Relaxed structures: W(110) on VN(110) (rock salt structure)

The metal film is strained to fit the substrate, and the learned potential PET-MAD placed it. DFT then relaxed the substrate's upper half and the film's two nearest planes, with the rest of the film rigid.

The interface (24 N, 24 V and 28 W atoms), relaxed in r2SCAN+rVV10:
76
Lattice="2.894 4.0927 0 -8.682 4.0927 0 0 0 27.1399" pbc="T T F"
N -7.23 4.094 5.5
N -4.336 4.094 5.5
N -1.442 4.094 5.5
N 1.452 4.094 5.5
V -4.337 2.047 5.753
V -1.443 2.047 5.753
V -7.231 6.14 5.753
V -4.337 6.14 5.753
V -8.674 4.089 6.801
V -5.78 4.089 6.801
V -2.886 4.089 6.801
V 0.008 4.089 6.801
N -2.891 2.043 6.971
N 0.003 2.043 6.971
N -5.785 6.136 6.971
N -2.891 6.136 6.971
V -4.341 2.046 8.432
V -1.447 2.046 8.432
V 1.447 2.046 8.432
N -7.235 4.093 8.432
N -4.341 4.093 8.432
N -1.447 4.093 8.432
N 1.447 4.093 8.432
V -4.341 6.139 8.432
V -2.889 3.96 9.823
V -5.773 4.207 9.787
V 0.003 4.254 9.817
V -5.804 8.15 9.813
N 0.005 2.082 9.868
N -2.896 6.136 9.862
N -5.793 6.166 9.94
N -2.89 2.055 9.957
N -7.23 4.099 11.248
N -4.34 4.141 11.281
N -1.444 4.106 11.321
N 1.443 4.066 11.296
V -1.215 2.048 11.478
V 1.294 2.008 11.472
V -4.191 6.197 11.463
V -1.664 6.17 11.47
V -2.918 3.957 12.615
V -5.8 4.171 12.563
V 0.019 4.304 12.615
V -5.772 8.152 12.573
N -2.89 2.079 12.72
N -5.783 6.161 12.835
N -2.915 6.183 13.122
N 0.002 2.006 13.176
W -6.991 5.644 14.583
W -4.521 6.759 14.587
W -2.893 2.108 14.803
W -0.844 0.423 14.916
W -0.421 3.262 14.872
W -4.911 3.81 14.942
W -2.437 5.034 14.87
W 1.876 2.956 17.038
W -7.226 4.154 16.996
W -4.74 5.352 17.04
W -0.61 1.815 17.116
W -2.665 3.568 17.137
W -0.193 4.74 17.133
W -2.254 6.493 17.116
W -2.878 2.109 19.36
W -0.398 3.278 19.36
W -4.945 3.863 19.36
W 2.083 4.448 19.36
W -2.465 5.032 19.36
W -7.012 5.617 19.36
W -4.532 6.787 19.36
W -0.604 1.817 21.596
W 1.876 2.986 21.596
W -2.671 3.571 21.596
W -7.219 4.155 21.596
W -0.191 4.74 21.596
W -4.739 5.325 21.596
W -2.258 6.494 21.596

The substrate's slab alone (24 N and 24 V atoms), relaxed in r2SCAN+rVV10:
48
Lattice="2.894 4.0927 0 -8.682 4.0927 0 0 0 27.1399" pbc="T T F"
N -7.23 4.094 5.5
N -4.336 4.094 5.5
N -1.442 4.094 5.5
N 1.452 4.094 5.5
V -4.337 2.047 5.753
V -1.443 2.047 5.753
V -7.231 6.14 5.753
V -4.337 6.14 5.753
V -8.674 4.089 6.801
V -5.78 4.089 6.801
V -2.886 4.089 6.801
V 0.008 4.089 6.801
N -2.891 2.043 6.971
N 0.003 2.043 6.971
N -5.785 6.136 6.971
N -2.891 6.136 6.971
V -4.341 2.046 8.432
V -1.447 2.046 8.432
V 1.447 2.046 8.432
N -7.235 4.093 8.432
N -4.341 4.093 8.432
N -1.447 4.093 8.432
N 1.447 4.093 8.432
V -4.341 6.139 8.432
V -0.01 0.088 9.808
V -2.89 3.927 9.791
V -5.776 4.004 9.814
V -0.001 4.251 9.797
N -2.894 2.044 9.898
N -0.01 2.109 9.911
N -5.789 6.139 9.861
N -2.884 6.077 9.911
N -7.236 4.093 11.296
N -4.375 4.053 11.316
N -1.451 4.092 11.331
N 1.481 4.13 11.317
V -4.444 6.109 11.398
V -7.14 6.169 11.399
V -1.337 2.068 11.609
V -1.566 6.117 11.616
V -2.939 3.937 12.526
V 0.037 4.238 12.526
V -5.832 4.303 12.569
V -5.746 7.992 12.568
N 0.05 2.107 12.741
N -2.942 6.089 12.74
N -2.897 2.044 12.866
N -5.787 6.142 12.947

The substrate's slab alone (24 N and 24 V atoms), relaxed in r2SCAN+rVV10:
48
Lattice="2.894 4.0927 0 -8.682 4.0927 0 0 0 27.1399" pbc="T T F"
N -7.23 4.094 5.5
N -4.336 4.094 5.5
N -1.442 4.094 5.5
N 1.452 4.094 5.5
V -4.337 2.047 5.753
V -1.443 2.047 5.753
V -7.231 6.14 5.753
V -4.337 6.14 5.753
V -8.674 4.089 6.801
V -5.78 4.089 6.801
V -2.886 4.089 6.801
V 0.008 4.089 6.801
N -2.891 2.043 6.971
N 0.003 2.043 6.971
N -5.785 6.136 6.971
N -2.891 6.136 6.971
V -4.341 2.046 8.432
V -1.447 2.046 8.432
V 1.447 2.046 8.432
N -7.235 4.093 8.432
N -4.341 4.093 8.432
N -1.447 4.093 8.432
N 1.447 4.093 8.432
V -4.341 6.139 8.432
V -5.787 4.085 9.808
V -2.893 4.086 9.808
V 0.001 4.085 9.808
V -5.787 8.179 9.808
N -2.895 2.041 9.896
N -0.001 2.041 9.896
N -5.789 6.134 9.896
N -2.895 6.134 9.896
N -7.237 4.089 11.311
N -4.343 4.089 11.311
N -1.449 4.089 11.311
N 1.445 4.089 11.311
V -1.452 2.043 11.51
V 1.442 2.043 11.51
V -4.346 6.135 11.51
V -1.452 6.135 11.51
V -5.791 4.089 12.535
V -2.897 4.09 12.535
V -0.003 4.089 12.535
V 2.891 4.09 12.535
N -2.897 2.043 12.806
N -0.003 2.043 12.806
N -5.791 6.136 12.806
N -2.897 6.136 12.806

The strained film alone (28 W atoms), relaxed in r2SCAN+rVV10:
28
Lattice="2.894 4.0927 0 -8.682 4.0927 0 0 0 27.1399" pbc="T T F"
W -0.651 0.498 15.085
W -2.719 2.252 15.085
W -0.238 3.422 15.085
W -4.786 4.006 15.085
W -2.305 5.176 15.085
W -6.853 5.76 15.085
W -4.372 6.93 15.085
W -0.444 1.96 17.285
W -4.992 2.544 17.285
W 2.036 3.129 17.285
W -2.512 3.714 17.285
W -7.059 4.298 17.285
W -0.031 4.883 17.285
W -4.579 5.468 17.285
W -0.65 0.499 19.565
W -2.717 2.253 19.565
W -0.237 3.422 19.565
W -4.785 4.007 19.565
W -2.304 5.176 19.565
W -6.852 5.761 19.565
W -4.371 6.93 19.565
W -0.444 1.96 21.8
W -4.991 2.545 21.8
W 2.037 3.13 21.8
W -2.511 3.714 21.8
W -7.059 4.299 21.8
W -0.03 4.884 21.8
W -4.578 5.468 21.8
